Relaxed structures: amorphous SiO2/HfO2 with an oxide layer of 75% Ta and 25% Rb

Each slab has the added oxide between SiO2 below and HfO2 above. Learned potentials melted, quenched and relaxed it. DFT then relaxed only its middle, for up to 12 steps.

A slab (Hf24O112Rb2Si24Ta6), relaxed in r2SCAN:
168
Lattice="10.5 0 0 0 10.5 0 0 0 30" pbc="T T F"
O 6.755 5.609 5.463
O 3.919 6.022 5.453
O 9.316 6.219 5.47
O 10.026 8.776 5.469
O 8.464 3.611 5.637
O 1.366 6.71 5.636
O 8.96 0.891 5.852
Si 8.218 5.173 6.036
Si 10.4 7.28 6.037
O 2.693 2.35 6.15
Si 5.292 5.45 6.136
O 5.055 3.831 6.204
O 0.951 0.298 6.317
Si 9.948 10.167 6.32
Si 2.692 6.386 6.487
Si 8.991 2.382 6.556
O 4.995 1.237 6.844
Si 4.161 2.634 6.822
O 0.071 2.704 6.829
Si 1.38 1.749 6.915
O 3.12 7.67 7.381
O 5.401 6.365 7.503
O 5.299 9.043 7.456
O 2.547 5.173 7.58
O 8.339 5.241 7.655
O 10.437 7.407 7.668
O 9.418 9.768 7.818
O 8.08 2.36 7.91
Si 5.199 0.071 7.97
Si 4.609 7.704 8.039
O 3.86 3.095 8.344
O 1.715 1.569 8.479
O 6.625 0.3 8.678
Si 9.597 8.398 8.668
O 3.906 0.121 8.949
Si 3.162 4.442 8.908
O 8.208 7.57 8.937
Si 8.342 5.941 9.096
Si 7.593 1.509 9.216
Si 2.481 0.586 9.498
O 1.737 9.661 9.48
O 9.846 5.553 9.614
O 4.38 5.096 9.729
O 4.498 7.664 9.676
O 1.818 4.418 9.856
O 8.853 0.961 10.118
O 7.279 5.295 10.081
O 1.532 7.009 10.059
O 10.088 8.636 10.176
O 6.695 2.366 10.295
Si 0.766 5.585 10.351
Si 1.194 8.539 10.49
Si 4.475 6.378 10.698
O 2.613 1.335 10.923
O 0.249 2.278 11.541
Si 9.467 1.287 11.625
O 5.768 6.555 11.646
Si 7.163 5.65 11.694
Rb 7.534 8.945 11.711
O 3.296 6.12 11.784
Si 6.828 2.636 11.895
O 0.432 5.423 11.926
O 1.624 8.934 11.96
Si 1.778 2.107 12.095
O 6.74 4.19 12.339
O 8.31 6.454 12.337
O 8.229 2.006 12.39
O 2.54 3.519 12.439
O 9.832 10.442 12.437
O 5.623 2.032 12.832
Si 2.965 5.015 12.947
O 1.697 1.174 13.416
Si 0.34 6.016 13.438
O 10.495 7.603 13.553
Ta 0.572 9.373 13.603
O 4.383 4.849 13.758
O 1.921 5.778 13.894
Rb 4.461 7.789 14.06
Ta 5.104 3.179 14.305
O 2.183 9.37 14.503
O 10.022 5.237 14.573
O 3.597 2.57 15.069
Hf 2.703 0.714 15.16
O 4.513 0.058 15.309
O 10.199 9.801 15.297
O 6.358 3.255 15.615
O 6.744 8.588 16.268
O 8.958 1.367 16.377
O 1.308 4.054 16.534
Ta 10.302 5.343 16.487
O 3.95 8.035 16.639
O 1.166 6.78 16.744
O 1.578 0.54 16.773
O 9.069 6.904 16.842
O 8.85 4.158 16.921
Hf 5.159 9.66 16.952
Ta 10.151 0.099 17.053
Hf 7.652 2.6 17.121
O 6.271 0.948 17.499
Ta 7.711 7.806 17.681
Hf 2.466 7.787 17.817
O 6.667 6.307 18.145
O 8.773 9.612 18.104
O 3.485 5.428 18.159
Ta 2.097 4.184 18.279
O 3.563 9.872 18.354
O 0.291 5.09 18.486
O 0.009 1.357 18.58
O 0.837 9.227 18.557
O 2.622 2.449 18.711
O 6.083 9.039 18.791
O 7.937 2.182 19.116
Hf 2.011 0.538 19.158
Hf 6.989 0.306 19.333
O 3.192 7.555 19.727
O 8.368 7.613 19.684
Hf 6.989 5.912 20.038
O 8.528 4.754 20.107
O 5.514 4.577 20.246
O 2.113 4.869 20.186
Hf 9.867 8.992 20.189
Hf 9.588 1.862 20.342
Hf 3.892 5.725 20.349
Hf 4.396 9.178 20.323
Hf 10.363 5.362 20.389
O 8.518 0.053 20.571
O 2.991 10.464 20.721
O 5.709 0.208 20.797
O 0.46 0.292 20.774
O 0.347 7.315 20.83
O 0.222 3.453 20.877
O 5.522 7.219 20.865
O 4.367 1.99 22.49
O 9.618 1.995 22.488
O 4.371 5.491 22.49
O 9.621 5.496 22.489
O 4.373 8.996 22.493
O 9.624 8.988 22.491
O 1.642 1.99 22.683
O 6.892 1.991 22.687
O 1.646 5.491 22.686
O 6.896 5.492 22.684
O 1.651 8.99 22.684
O 6.898 8.989 22.686
Hf 0.531 0.239 22.971
Hf 5.779 0.239 22.975
Hf 0.528 3.741 22.971
Hf 5.778 3.742 22.974
Hf 0.53 7.241 22.974
Hf 5.782 7.24 22.975
Hf 3.114 1.989 24.073
Hf 8.363 1.991 24.072
Hf 3.114 5.488 24.074
Hf 8.365 5.491 24.074
Hf 3.117 8.989 24.075
Hf 8.367 8.99 24.074
O 4.408 0.241 24.448
O 9.657 0.243 24.439
O 4.405 3.74 24.442
O 9.655 3.743 24.44
O 4.408 7.238 24.444
O 9.659 7.24 24.446
O 1.966 0.238 24.5
O 7.217 0.239 24.501
O 1.964 3.738 24.5
O 7.215 3.742 24.501
O 1.967 7.241 24.504
O 7.218 7.24 24.503

A slab (Hf24O112Rb2Si24Ta6), relaxed in r2SCAN:
168
Lattice="10.5 0 0 0 10.5 0 0 0 30" pbc="T T F"
O 10.116 6.56 5.442
O 10.09 9.16 5.372
O 9.346 1.275 5.457
O 9.196 4.045 5.588
O 2.081 8.043 5.682
Si 0.441 7.893 5.954
O 7.469 5.895 6.122
Si 9.2 10.285 6.148
Si 9.087 5.543 6.233
O 7.614 9.796 6.245
O 4.703 9.292 6.272
O 5.853 1.203 6.439
Si 9.341 2.633 6.377
O 4.55 5.86 6.429
Si 3.198 8.731 6.754
Si 6.062 10.117 6.784
O 5.995 3.833 6.9
Si 6.083 5.442 6.896
O 0.166 2.857 7.279
O 2.293 9.936 7.348
Si 6.465 2.39 7.382
O 8.076 2.392 7.357
Si 3.392 6.002 7.63
O 0.282 7.858 7.595
O 10.027 10.475 7.553
O 1.754 5.787 7.697
O 9.614 5.577 7.81
O 3.493 7.612 7.907
Si 1.002 10.329 8.248
O 6.267 6.156 8.339
Si 0.398 6.431 8.406
O 6.15 9.936 8.4
O 3.85 4.76 8.6
O 1.461 1.271 8.829
Si 0.568 2.601 8.821
O 6.029 2.026 8.899
O 1.477 3.776 9.415
Si 6.291 0.571 9.549
O 0.859 9.526 9.645
O 9.709 2.49 9.698
Si 3.024 4.024 9.84
Si 6.797 6.015 9.872
O 0.303 6.551 9.981
O 8.189 6.842 10.013
O 7.786 0.611 10.205
O 6.958 4.417 10.239
O 3.611 2.584 10.307
O 5.173 0.396 10.695
Si 8.938 1.621 10.793
Si 9.53 6.987 10.92
O 5.786 6.628 10.991
O 3.028 5.046 11.062
Si 0.394 9.72 11.184
Si 4.399 1.676 11.399
O 9.773 8.546 11.351
O 10.026 0.617 11.496
Si 6.829 3.672 11.69
O 8.176 2.676 11.822
O 5.602 2.639 11.93
O 1.694 9.598 12.13
O 9.405 6.137 12.257
O 3.481 0.998 12.53
Si 2.802 5.354 12.641
Si 5.708 6.289 12.604
O 6.601 4.882 12.761
Rb 7.452 9.959 12.832
O 1.452 6.169 12.86
O 4.178 6.094 13.082
Si 2.785 10.164 13.249
O 2.81 3.962 13.487
O 6.193 7.526 13.505
O 3.948 9.139 13.745
Ta 10.338 6.706 13.945
O 9.768 8.473 14.095
O 1.864 0.119 14.478
Rb 9.238 3.143 14.559
O 9.051 5.87 14.952
Ta 5.339 8.51 15.073
O 4.66 2.39 15.232
O 1.474 2.379 15.293
Ta 3.061 3.324 15.272
O 1.129 6.665 15.364
O 5.819 10.226 15.479
O 8.631 0.49 15.57
O 7.249 7.981 15.793
Hf 9.033 9.046 15.875
O 2.93 4.937 16.22
Ta 1.646 0.634 16.343
O 4.376 7.85 16.491
O 0.413 9.731 16.46
O 3.351 10.242 16.517
O 6.879 4.683 16.649
Hf 4.998 1.134 16.845
Hf 8.073 6.236 16.857
O 6.937 1.921 17.001
O 10.346 4.921 17.054
Ta 1.455 5.886 17.072
O 9.681 7.585 17.127
O 10.472 1.819 17.212
O 3.086 2.16 17.235
Ta 8.709 1.152 17.397
O 1.833 7.513 18.097
Hf 3.506 8.839 18.145
O 8.844 9.933 18.075
Hf 6.769 3.649 18.346
O 5.066 10.123 18.343
O 7.295 7.493 18.428
O 1.812 10.17 18.428
O 1.809 4.61 18.535
O 4.875 4.584 18.552
O 8.422 5.046 18.57
Hf 0.055 8.745 18.693
O 8.572 2.501 18.82
Hf 10.361 3.669 18.81
O 5.279 2.101 18.851
Hf 3.279 3.251 19.132
O 4.812 7.585 19.347
O 1.2 2.337 19.525
Si 6.404 8.073 19.641
O 9.954 7.28 19.826
Hf 5.001 0.494 20.206
Hf 1.688 0.566 20.285
Hf 5.097 5.634 20.258
Hf 8.607 6.001 20.325
O 6.53 9.505 20.431
O 3.402 9.7 20.443
O 3.422 1.736 20.497
O 6.721 4.395 20.466
O 0.118 9.791 20.451
O 10.025 4.454 20.572
O 3.505 4.484 20.705
O 6.778 6.964 20.793
O 1.581 0.339 22.322
O 5.093 0.333 22.326
O 8.593 0.338 22.324
O 1.576 5.586 22.319
O 5.092 5.583 22.321
O 8.581 5.589 22.322
O 1.582 3.062 22.512
O 5.085 3.057 22.51
O 8.582 3.062 22.515
O 1.587 8.313 22.508
O 5.09 8.31 22.514
O 8.588 8.311 22.519
Hf 3.333 4.176 22.8
Hf 6.833 4.18 22.805
Hf 10.331 4.181 22.803
Hf 3.338 9.429 22.805
Hf 6.84 9.428 22.808
Hf 10.338 9.433 22.806
Hf 1.582 1.596 23.904
Hf 5.086 1.595 23.905
Hf 8.585 1.595 23.905
Hf 1.584 6.846 23.899
Hf 5.087 6.843 23.902
Hf 8.586 6.843 23.906
O 3.335 0.304 24.273
O 6.841 0.305 24.277
O 10.338 0.305 24.279
O 3.334 2.745 24.33
O 6.831 2.746 24.334
O 10.332 2.747 24.332
O 3.334 5.553 24.264
O 6.835 5.553 24.278
O 10.331 5.554 24.274
O 3.335 7.993 24.33
O 6.835 7.995 24.336
O 10.34 7.996 24.332

A slab (Hf24O112Rb2Si24Ta6), relaxed in r2SCAN:
168
Lattice="10.5 0 0 0 10.5 0 0 0 30" pbc="T T F"
O 8.869 8.301 5.468
O 10.175 5.834 5.59
O 0.759 0.532 5.726
O 6.502 7.397 5.716
O 6.655 10.052 5.718
O 0.396 3.266 5.771
O 6.299 2.237 5.855
O 8.28 4 5.87
O 0.887 8.255 6.03
Si 7.415 8.677 6.113
Si 10.03 7.358 6.156
Si 9.808 4.388 6.264
O 5.803 4.938 6.268
Si 6.811 3.659 6.461
Si 0.844 1.93 6.576
Si 6.358 0.833 6.7
Si 0.954 9.727 6.712
Si 6.037 6.415 6.911
O 2.39 1.992 7.139
O 4.859 0.7 7.416
O 2.43 9.941 7.38
O 7.738 0.859 7.598
O 4.779 7.23 7.553
O 9.678 7.114 7.719
O 10.159 9.803 7.734
Si 3.263 0.778 7.85
O 10.222 1.77 7.776
O 7.6 8.695 7.755
O 9.866 4.404 7.879
O 6.827 3.411 8.058
O 7.197 6.24 8.069
Si 9.21 0.554 8.245
Si 8.287 7.394 8.488
O 2.878 5.903 8.62
O 4.265 3.652 8.877
Si 3.914 7.117 8.896
Si 5.804 3.346 9.289
O 1.569 3.689 9.277
Si 0.061 4.365 9.338
O 2.88 0.55 9.445
Si 2.978 4.47 9.437
O 3.245 8.473 9.445
O 9.05 0.639 9.825
O 5.912 1.877 9.973
O 8.697 7.902 9.975
O 0.389 5.749 10.126
O 0.774 8.985 10.054
Si 2.305 9.614 10.107
O 4.897 6.728 10.209
O 9.457 3.596 10.255
O 6.166 4.495 10.352
Si 9.976 8.454 10.905
O 3.534 4.662 10.965
Si 4.995 5.365 11.106
Si 8.888 0.649 11.423
Si 5.939 1.406 11.519
O 2.376 9.998 11.688
O 7.316 0.617 11.818
Si 0.665 5.969 11.773
O 4.777 0.363 11.891
Si 9.385 3.55 11.883
O 9.467 9.701 11.852
O 10.14 7.274 11.991
O 9.56 1.932 12.166
O 10.497 4.578 12.437
O 2.032 6.361 12.367
O 5.735 2.688 12.455
O 7.986 4.048 12.533
Si 3.327 0.398 12.616
O 5.624 5.333 12.631
Rb 7.211 7.939 12.87
O 2.853 1.878 13.112
Si 6.473 3.971 13.1
O 3.402 10.158 14.069
O 6.447 3.722 14.686
O 0.764 1.587 14.826
Rb 1.222 7.257 14.832
O 5.267 8.436 14.9
O 4.724 1.65 15.139
Ta 2.643 1.89 15.062
O 8.769 7.883 15.133
O 8.079 1.821 15.311
Ta 4.607 10.091 15.615
O 6.637 6.095 15.939
Ta 9.782 1.493 15.998
Ta 6.32 2.413 16.101
O 2.632 3.431 16.052
O 3.578 6.1 16.194
O 2.88 0.506 16.433
Ta 5.137 7.127 16.373
O 6.19 0.286 16.478
O 9.706 5.651 16.55
Ta 8.34 6.963 16.564
O 9.915 10.338 16.761
O 5.201 3.748 16.997
O 4.012 8.912 17.004
O 10.076 2.916 17.094
O 6.547 8.152 17.391
Hf 3.175 4.633 17.676
O 7.291 2.694 17.837
O 9.069 7.969 18.098
Hf 10.241 4.633 18.249
O 1.416 5.909 18.197
O 4.908 6.139 18.274
O 4.733 0.857 18.419
Hf 2.936 10.216 18.443
O 1.117 0.724 18.504
O 8.091 5.5 18.504
Hf 6.263 9.84 18.596
O 8.137 0.151 18.678
O 1.644 3.541 18.744
Hf 6.313 4.453 18.684
O 1.532 8.747 18.767
Hf 10.072 9.752 18.774
O 4.253 3.796 19.279
O 4.321 9.04 19.481
O 9.699 3.124 19.691
Hf 8.128 1.845 19.843
Hf 1.006 2.076 19.922
Hf 1.195 7.087 19.873
Hf 8.333 7.097 19.908
Hf 4.786 2.028 20.029
Hf 4.891 7.226 20.025
O 6.745 8.367 19.969
O 6.578 3.163 20.211
O 10.097 5.791 20.234
O 2.93 0.993 20.324
O 9.966 8.364 20.311
O 6.378 0.638 20.415
O 9.937 0.67 20.418
O 6.453 5.864 20.433
O 3.024 6.356 20.426
O 4.729 1.848 22.066
O 1.226 1.853 22.066
O 8.234 1.852 22.07
O 1.23 7.104 22.078
O 4.732 7.099 22.075
O 8.237 7.101 22.074
O 1.233 4.576 22.274
O 4.729 4.572 22.264
O 8.234 4.575 22.269
O 1.234 9.823 22.266
O 4.734 9.821 22.26
O 8.238 9.824 22.264
Hf 2.984 0.438 22.546
Hf 6.485 0.439 22.549
Hf 9.985 0.443 22.552
Hf 2.982 5.69 22.561
Hf 6.482 5.689 22.555
Hf 9.984 5.693 22.562
Hf 1.231 3.101 23.656
Hf 4.73 3.101 23.651
Hf 8.232 3.103 23.656
Hf 1.234 8.357 23.661
Hf 4.735 8.355 23.656
Hf 8.236 8.355 23.657
O 2.979 1.808 24.017
O 6.481 1.808 24.022
O 9.982 1.81 24.027
O 2.984 7.062 24.032
O 6.487 7.059 24.027
O 9.983 7.063 24.036
O 2.983 4.249 24.089
O 6.478 4.25 24.079
O 9.981 4.252 24.088
O 2.987 9.504 24.079
O 6.485 9.502 24.077
O 9.985 9.506 24.084

A slab (Hf24O112Rb2Si24Ta6), relaxed in r2SCAN:
168
Lattice="10.5 0 0 0 10.5 0 0 0 30" pbc="T T F"
O 4.819 0.511 5.448
O 2.461 5.691 5.611
O 5.513 8.206 5.6
O 1.726 8.403 5.715
O 7.354 10.024 5.715
O 10.147 10.12 5.688
O 2.208 0.648 5.776
O 3.628 3.132 5.802
O 5.112 5.533 5.788
O 7.657 6.452 5.753
O 10.402 6.494 5.982
Si 5.764 9.775 6.043
Si 3.611 1.467 6.124
Si 3.704 4.766 6.214
Si 6.106 6.777 6.191
Si 1.471 6.856 6.249
Si 1.202 9.896 6.194
Si 8.765 9.824 6.532
Si 8.962 6.721 6.723
O 8.879 8.307 7.128
O 5.441 9.821 7.65
O 8.666 0.412 7.722
O 3.866 1.414 7.725
O 3.632 4.993 7.835
O 6.324 6.992 7.797
O 1.096 9.805 7.799
O 8.414 3.063 7.87
O 1.766 6.825 7.858
O 8.94 5.704 8.003
Si 5.03 0.634 8.541
Si 7.987 1.631 8.519
O 6.371 1.542 8.592
Si 3.048 6.274 8.68
Si 8.961 4.293 8.8
O 4.09 7.516 8.878
O 0.04 3.918 9.16
Si 5.646 7.346 9.224
O 0.831 1.409 9.308
Si 0.915 10.284 9.324
O 4.608 0.351 10.033
O 8.463 1.39 10.04
Si 0.851 2.815 10.138
O 6.067 8.636 10.139
O 10.19 9.466 10.085
O 8.117 4.236 10.177
O 2.532 5.955 10.155
O 5.843 6.038 10.166
O 2.236 9.879 10.162
O 2.4 3.396 10.414
Si 5.345 9.808 11.023
Si 2.709 4.785 11.231
Si 8.057 0.986 11.54
O 6.585 0.226 11.635
O 0.254 2.528 11.61
Si 5.701 5.712 11.745
Si 10.003 9.211 11.705
Si 8.1 3.982 11.777
Si 2.45 9.856 11.768
O 4.182 5.078 11.947
O 4.056 9.327 11.94
O 9.257 0.104 12.199
O 8.911 8.056 12.187
O 7.981 2.426 12.311
O 6.64 4.506 12.261
O 1.571 4.884 12.348
O 1.052 9.035 12.255
O 9.28 4.899 12.389
O 6.315 7.04 12.505
O 2.369 0.745 12.559
Si 0.195 4.826 13.206
Si 7.61 7.808 13.188
Hf 0.866 1.801 13.495
Rb 4.889 1.972 13.647
O 7.082 9.267 13.732
O 0.094 3.54 14.139
O 0.388 6.133 14.115
O 7.916 7.035 14.578
O 10.294 0.829 14.768
O 2.389 2.38 14.814
O 0.197 8.663 14.883
O 4.75 9.507 15.143
Ta 6.811 9.591 15.593
Ta 0.701 7.141 15.664
O 2.647 7.354 15.831
O 2.2 10.16 16.114
O 6.471 0.832 16.179
Rb 8.791 2.969 16.167
O 8.553 9.471 16.177
O 7.051 5.05 16.445
Ta 3.509 8.971 16.358
Hf 0.005 10.166 16.381
Ta 7.838 6.594 16.482
Ta 2.393 2.646 16.647
O 9.697 6.168 16.558
O 6.301 8.082 16.718
O 1.702 4.396 16.881
O 0.875 1.568 17.132
O 4.179 2.207 17.131
O 0.535 8.285 17.323
Hf 5.824 1.313 18.099
O 4.33 9.392 18.099
O 9.697 0.054 18.394
O 7.679 7.069 18.473
O 7.181 2.593 18.555
O 4.998 6.655 18.662
O 6.835 10.06 18.721
O 2.211 2.877 18.829
Hf 1.101 4.716 18.844
O 2.228 6.508 18.793
Ta 5.977 8.2 18.908
O 1.744 9.987 19.024
O 10.089 3.31 19.122
Hf 0.668 1.335 19.228
Hf 0.835 8.039 19.259
O 10.265 6.142 19.43
O 4.526 1.239 19.758
Hf 8.484 10.158 20.103
Hf 8.357 2.888 20.187
Hf 3.674 6.421 20.211
Hf 3.362 10.015 20.206
Hf 3.546 2.99 20.349
O 4.587 4.617 20.291
Hf 8.541 6.622 20.267
O 9.699 8.466 20.324
O 4.678 8.401 20.408
O 9.728 1.246 20.598
O 7.192 8.232 20.621
O 2.048 4.676 20.679
O 7.734 4.782 20.663
O 7.256 1.228 20.79
O 2.124 1.256 20.784
O 2.194 8.205 20.768
O 3.263 2.997 22.365
O 8.516 2.998 22.383
O 3.259 6.496 22.364
O 8.511 6.501 22.382
O 3.264 10.01 22.366
O 8.52 10.007 22.383
O 0.733 2.997 22.569
O 5.99 3 22.575
O 0.731 6.496 22.566
O 5.985 6.501 22.569
O 0.736 9.999 22.571
O 5.991 10.002 22.574
Hf 1.847 4.747 22.849
Hf 1.845 8.248 22.847
Hf 1.851 1.249 22.851
Hf 7.105 1.251 22.868
Hf 7.101 4.75 22.865
Hf 7.1 8.251 22.866
Hf 4.51 2.999 23.956
Hf 9.768 2.995 23.965
Hf 4.509 6.499 23.953
Hf 9.765 6.495 23.965
Hf 4.513 10.002 23.954
Hf 9.77 9.998 23.966
O 8.474 1.25 24.344
O 3.22 1.254 24.326
O 8.47 4.749 24.339
O 3.216 4.751 24.322
O 8.47 8.25 24.339
O 3.216 8.251 24.316
O 0.417 1.246 24.386
O 5.66 1.249 24.388
O 0.412 4.746 24.383
O 5.656 4.752 24.383
O 0.413 8.244 24.381
O 5.655 8.25 24.384

A slab (Hf24O112Rb2Si24Ta6), relaxed in r2SCAN:
168
Lattice="10.5 0 0 0 10.5 0 0 0 30" pbc="T T F"
O 3.666 2.724 5.531
O 3.032 5.545 5.455
O 1.016 7.548 5.489
O 10.329 9.98 5.68
O 8.821 7.913 5.756
O 4.324 0.111 5.916
O 6.169 8.656 5.88
O 1.853 0.997 6.062
O 6.963 6.157 6.119
Si 2.386 6.914 6.136
O 3.54 8.05 6.117
O 9.912 2.078 6.176
Si 3.625 4.202 6.221
Si 10.304 8.427 6.158
Si 3.38 1.358 6.383
Si 7.364 7.682 6.423
Si 0.332 0.782 6.498
Si 4.714 9.126 6.461
O 7.902 3.769 6.608
O 5.187 4.408 6.588
O 10.488 4.592 6.9
Si 9.413 3.357 7.043
Si 6.7 4.818 6.965
O 2.556 3.998 7.444
O 1.871 6.428 7.62
O 10.494 8.426 7.788
Si 1.29 4.928 7.856
O 3.558 1.579 7.99
O 7.48 7.823 8.023
O 0.295 0.471 8.102
O 4.841 9.188 8.062
O 9.469 2.91 8.604
O 6.757 5.049 8.577
Si 10.331 9.633 8.877
O 4.723 3.605 9.204
O 8.754 9.836 9.211
Si 4.293 2.061 9.358
O 0.895 4.496 9.366
Si 7.728 8.596 9.414
O 5.475 0.938 9.472
Si 5.099 9.854 9.478
Si 5.749 4.705 9.802
Si 10.35 3.353 9.9
O 6.387 9.144 10.114
O 0.67 9.171 10.159
O 3.759 9.526 10.316
O 4.885 5.943 10.416
O 8.363 7.633 10.51
O 0.589 2.083 10.628
O 3.565 1.963 10.809
O 6.639 4.13 11.026
O 9.432 3.968 11.057
Si 0.585 9.092 11.774
Si 3.631 9.162 11.885
Si 4.455 6.257 11.984
Si 8.575 7.498 12.106
O 10.484 0.021 12.226
Si 0.552 1.532 12.174
O 4.525 7.875 12.212
O 8.293 5.933 12.292
O 10.128 7.931 12.35
O 2.094 8.891 12.318
Si 3.585 1.573 12.387
Si 7.065 4.883 12.414
O 2.978 5.772 12.367
O 4.135 0.029 12.638
Si 9.541 3.909 12.693
O 2.028 1.597 12.833
O 5.686 5.605 12.879
O 10.029 2.392 13.055
O 0.224 4.915 13.143
O 7.574 8.232 13.133
Rb 7.189 0.85 13.247
O 7.957 3.786 13.24
O 4.453 2.512 13.353
Ta 1.909 5.389 14.058
O 3.657 4.76 14.627
O 7.327 5.939 15.026
Ta 6.972 7.819 15.005
O 1.634 6.89 15.095
O 5.295 8.336 15.075
Ta 4.582 3.229 15.243
O 0.242 0.084 15.295
Rb 2.932 9.86 15.449
O 1.272 4.42 15.521
O 8.065 9.27 15.567
O 5.379 1.458 15.668
O 8.286 1.588 15.927
O 6.139 3.916 16.088
Ta 9.266 0.055 16.247
O 9.405 5.13 16.4
O 3.347 2.977 16.607
Hf 0.741 5.924 16.741
Ta 7.639 5.247 16.825
O 10.168 7.686 16.988
Hf 6.624 1.861 17.141
O 7.024 7.213 17.097
O 7.79 3.433 17.848
O 7.157 0.06 18.024
O 9.782 0.015 18.114
O 1.591 4.738 18.33
O 1.792 7.307 18.412
O 4.855 4.778 18.498
O 4.643 7.424 18.531
Hf 6.434 8.59 18.545
O 5.064 2.104 18.554
Hf 3.4 3.472 18.553
Hf 0 8.591 18.645
O 4.642 9.826 18.56
O 8.33 5.603 18.715
O 1.701 9.841 18.713
Ta 3.195 8.537 19.197
O 8.438 8.549 19.247
Hf 8.418 0.292 19.849
O 2.829 1.889 19.784
Hf 8.385 3.559 19.766
O 9.916 1.943 19.899
Hf 4.945 0.744 19.999
O 7.24 1.918 20.028
Hf 1.134 0.861 20.088
Hf 1.441 5.829 20.059
Hf 4.952 5.938 20.051
O 10.427 7.226 20.184
O 6.502 7.292 20.18
Hf 8.442 6.69 20.307
O 3.171 4.619 20.508
O 3.143 7.192 20.544
O 6.543 9.944 20.497
O 6.813 4.673 20.607
O 10.073 4.679 20.56
O 3.3 9.901 20.623
O 10.231 9.906 20.6
O 1.422 0.594 22.205
O 4.93 0.596 22.2
O 8.433 0.59 22.209
O 1.419 5.841 22.205
O 4.928 5.841 22.201
O 8.424 5.84 22.205
O 1.423 3.317 22.393
O 4.926 3.319 22.394
O 8.424 3.312 22.394
O 1.427 8.569 22.396
O 4.931 8.571 22.384
O 8.433 8.566 22.396
Hf 3.174 4.437 22.686
Hf 6.677 4.437 22.688
Hf 10.172 4.436 22.686
Hf 3.18 9.688 22.683
Hf 6.684 9.688 22.683
Hf 10.18 9.689 22.694
Hf 1.425 1.852 23.785
Hf 4.927 1.854 23.783
Hf 8.425 1.852 23.789
Hf 1.424 7.103 23.785
Hf 4.927 7.106 23.778
Hf 8.426 7.101 23.787
O 3.181 0.564 24.15
O 6.678 0.565 24.152
O 10.18 0.563 24.166
O 3.175 3.005 24.213
O 6.675 3.006 24.218
O 10.174 3.004 24.214
O 3.175 5.816 24.151
O 6.677 5.815 24.157
O 10.174 5.812 24.157
O 3.18 8.255 24.208
O 6.675 8.256 24.208
O 10.177 8.254 24.221
